Relaxed structures: Pm-3m Ca3BiN(110) on F-43m NbFeSb(110)

2 cells of Ca3BiN(110) on 3 of NbFeSb(110), with [1-10] along [1-1-2]; the film is strained by +5.0% and +5.0% in the plane and −1.8% along its normal. The learned potential PET-MAD placed the film on the substrate, for up to three pairs of terminations. DFT then relaxed up to 6 Å on each side of the interface, with the rest of the substrate held and the rest of the film rigid, and the same atoms of each slab alone.

The interface (14 Bi, 42 Ca, 33 Fe, 14 N, 33 Nb and 33 Sb atoms), relaxed in r2SCAN+rVV10:
169
Lattice="4.1792 5.9102 0 -8.3583 5.9102 0 0 0 60.48" pbc="T T F"
Sb -4.182 3.039 7.368
Sb -0.003 3.039 7.368
Sb -4.182 8.949 7.368
Nb -0.002 0.054 7.66
Fe -2.087 1.48 7.722
Nb -4.181 5.965 7.66
Nb -0.002 5.965 7.66
Fe -6.266 7.39 7.722
Fe -2.087 7.39 7.722
Nb -2.089 2.962 9.562
Nb 2.09 2.962 9.562
Fe -4.179 4.489 9.628
Fe 0 4.489 9.628
Nb -2.089 8.872 9.562
Fe -4.179 10.399 9.628
Sb -6.269 5.913 9.698
Sb -2.09 5.913 9.698
Sb 2.09 5.913 9.698
Sb -4.18 2.97 11.699
Sb -0.001 2.97 11.699
Sb -4.18 8.88 11.699
Nb 0.001 0.015 11.758
Fe -2.09 1.488 11.766
Nb -4.178 5.925 11.758
Nb 0.001 5.925 11.758
Fe -6.269 7.399 11.766
Fe -2.09 7.399 11.766
Nb -2.09 2.955 13.821
Nb 2.09 2.955 13.821
Fe -4.179 4.433 13.821
Fe 0 4.433 13.821
Sb -6.269 5.91 13.821
Sb -2.09 5.91 13.821
Sb 2.09 5.91 13.821
Nb -2.09 8.865 13.821
Fe -4.179 10.343 13.821
Nb 0 0 15.911
Fe -2.09 1.478 15.911
Sb -4.179 2.955 15.911
Sb 0 2.955 15.911
Nb -4.179 5.91 15.911
Nb 0 5.91 15.911
Fe -6.269 7.388 15.911
Fe -2.09 7.388 15.911
Sb -4.179 8.865 15.911
Nb -2.09 2.955 18.001
Nb 2.09 2.955 18.001
Fe -4.179 4.433 18.001
Fe 0 4.433 18.001
Sb -6.269 5.91 18.001
Sb -2.09 5.91 18.001
Sb 2.09 5.91 18.001
Nb -2.09 8.865 18.001
Fe -4.179 10.343 18.001
Nb 0 0 20.09
Fe -2.09 1.478 20.09
Sb -4.179 2.955 20.09
Sb 0 2.955 20.09
Nb -4.179 5.91 20.09
Nb 0 5.91 20.09
Fe -6.269 7.388 20.09
Fe -2.09 7.388 20.09
Sb -4.179 8.865 20.09
Nb -2.09 2.955 22.18
Nb 2.09 2.955 22.18
Fe -4.179 4.433 22.18
Fe 0 4.433 22.18
Sb -6.269 5.91 22.18
Sb -2.09 5.91 22.18
Sb 2.09 5.91 22.18
Nb -2.09 8.865 22.18
Fe -4.179 10.343 22.18
Nb -0.015 0.01 24.246
Fe -6.269 7.391 24.244
Sb -4.17 8.847 24.223
Fe -2.101 1.493 24.291
Sb -4.191 2.967 24.272
Sb -0.006 2.975 24.291
Nb -4.172 5.92 24.278
Nb 0.021 5.922 24.301
Fe -2.083 7.379 24.286
Fe -4.172 10.291 26.245
Sb -6.347 5.86 26.306
Nb -6.214 8.888 26.327
Nb -2.142 2.975 26.381
Fe -4.187 4.487 26.364
Fe 0.016 4.505 26.399
Sb -2.053 5.921 26.405
Sb 2.181 5.902 26.409
Nb -2.117 8.846 26.368
Fe -6.262 7.414 28.218
Nb -4.236 6.074 28.331
Sb -0.026 2.941 28.356
Fe 2.06 7.398 28.411
Sb -4.275 3.036 28.491
Nb 0.125 6.027 28.544
Fe -2.13 7.337 28.52
Sb -4.15 9.071 28.452
Nb 0.098 0.141 29.112
Ca -2.224 4.452 30.21
Ca -6.264 8.085 30.549
N -7.932 6.299 30.986
Ca -5.449 4.208 31.204
Ca -1.821 1.546 31.409
Bi -3.326 7.221 31.428
Bi 0.592 4.73 31.675
N -3.451 3.195 31.808
Ca -4.702 10.377 33.005
Ca -0.473 7.503 33.126
Ca -2.543 4.548 33.383
Ca -6.862 7.526 33.44
Bi -5.751 4.637 34.84
N -5.668 9.014 34.809
Bi -1.445 1.621 34.935
Ca 0.614 4.705 34.95
Ca -3.537 7.569 34.885
N -1.469 6.12 35.012
Ca -2.509 4.644 36.617
Ca -6.688 7.599 36.617
Ca -0.419 7.599 36.617
Ca -4.598 10.554 36.617
Ca -1.464 1.688 38.31
N -3.554 3.166 38.31
Ca -5.643 4.644 38.31
Bi 0.626 4.644 38.31
N -7.733 6.121 38.31
Bi -3.554 7.599 38.31
Ca -2.509 4.644 40.003
Ca -6.688 7.599 40.003
Ca -0.419 7.599 40.003
Ca -4.598 10.554 40.003
Bi -1.464 1.688 41.696
Bi -5.643 4.644 41.696
Ca 0.626 4.644 41.696
N -1.464 6.121 41.696
Ca -3.554 7.599 41.696
N -5.643 9.076 41.696
Ca -2.509 4.644 43.389
Ca -6.688 7.599 43.389
Ca -0.419 7.599 43.389
Ca -4.598 10.554 43.389
Ca -1.464 1.688 45.082
N -3.554 3.166 45.082
Ca -5.643 4.644 45.082
Bi 0.626 4.644 45.082
N -7.733 6.121 45.082
Bi -3.554 7.599 45.082
Ca -2.509 4.644 46.775
Ca -6.688 7.599 46.775
Ca -0.419 7.599 46.775
Ca -4.598 10.554 46.775
Bi -1.511 1.634 48.418
Bi -5.69 4.589 48.418
N -1.463 6.122 48.442
N -5.642 9.077 48.442
Ca 0.641 4.669 48.459
Ca -3.538 7.625 48.459
Ca -2.568 4.562 49.964
Ca -6.747 7.517 49.964
Ca -0.512 7.467 50.39
Ca -4.691 10.422 50.39
Ca -1.523 1.605 51.729
N -3.474 3.295 51.745
Ca -5.702 4.561 51.729
N -7.653 6.25 51.745
Bi 0.53 4.52 51.868
Bi -3.649 7.475 51.868
Ca -2.481 4.697 53.127
Ca -6.661 7.652 53.127

The strained slab of Pm-3m Ca3BiN(110) alone (14 Bi, 42 Ca and 14 N atoms), relaxed in r2SCAN+rVV10:
70
Lattice="4.1792 5.9102 0 -8.3583 5.9102 0 0 0 36" pbc="T T F"
Ca -2.46 4.746 6.565
Ca -6.639 7.701 6.565
Bi 0.521 4.529 7.822
Bi -3.658 7.484 7.822
N -3.458 3.327 7.934
N -7.636 6.282 7.935
Ca -1.516 1.653 7.963
Ca -5.695 4.607 7.963
Ca -0.515 7.496 9.292
Ca -4.693 10.451 9.292
Ca -2.569 4.588 9.718
Ca -6.748 7.543 9.718
Ca 0.645 4.697 11.23
N -1.465 6.151 11.224
Ca -3.534 7.652 11.23
N -5.644 9.106 11.224
Bi -1.5 1.666 11.253
Bi -5.679 4.621 11.252
Ca -2.501 4.681 12.92
Ca -6.68 7.636 12.92
Ca -0.411 7.636 12.92
Ca -4.591 10.591 12.92
Ca -1.456 1.726 14.613
N -3.546 3.203 14.613
Ca -5.635 4.681 14.613
Bi 0.633 4.681 14.613
N -7.725 6.159 14.613
Bi -3.546 7.636 14.613
Ca -2.501 4.681 16.305
Ca -6.68 7.636 16.305
Ca -0.411 7.636 16.305
Ca -4.591 10.591 16.305
Bi -1.456 1.726 17.998
Bi -5.635 4.681 17.998
Ca 0.633 4.681 17.998
N -1.456 6.159 17.998
Ca -3.546 7.636 17.998
N -5.635 9.114 17.998
Ca -2.501 4.681 19.691
Ca -6.68 7.636 19.691
Ca -0.411 7.636 19.691
Ca -4.591 10.591 19.691
Ca -1.456 1.726 21.384
N -3.546 3.203 21.384
Ca -5.635 4.681 21.384
Bi 0.633 4.681 21.384
N -7.725 6.159 21.384
Bi -3.546 7.636 21.384
Ca -2.501 4.681 23.077
Ca -6.68 7.636 23.077
Ca -0.411 7.636 23.077
Ca -4.591 10.591 23.077
Bi -1.503 1.671 24.72
Bi -5.683 4.627 24.72
N -1.455 6.16 24.744
N -5.634 9.115 24.744
Ca 0.649 4.707 24.761
Ca -3.53 7.662 24.761
Ca -2.56 4.6 26.267
Ca -6.74 7.555 26.267
Ca -0.504 7.504 26.692
Ca -4.683 10.46 26.692
Ca -1.515 1.643 28.032
N -3.466 3.333 28.047
Ca -5.694 4.598 28.032
N -7.646 6.288 28.047
Bi 0.538 4.558 28.171
Bi -3.641 7.513 28.171
Ca -2.474 4.734 29.43
Ca -6.653 7.689 29.43
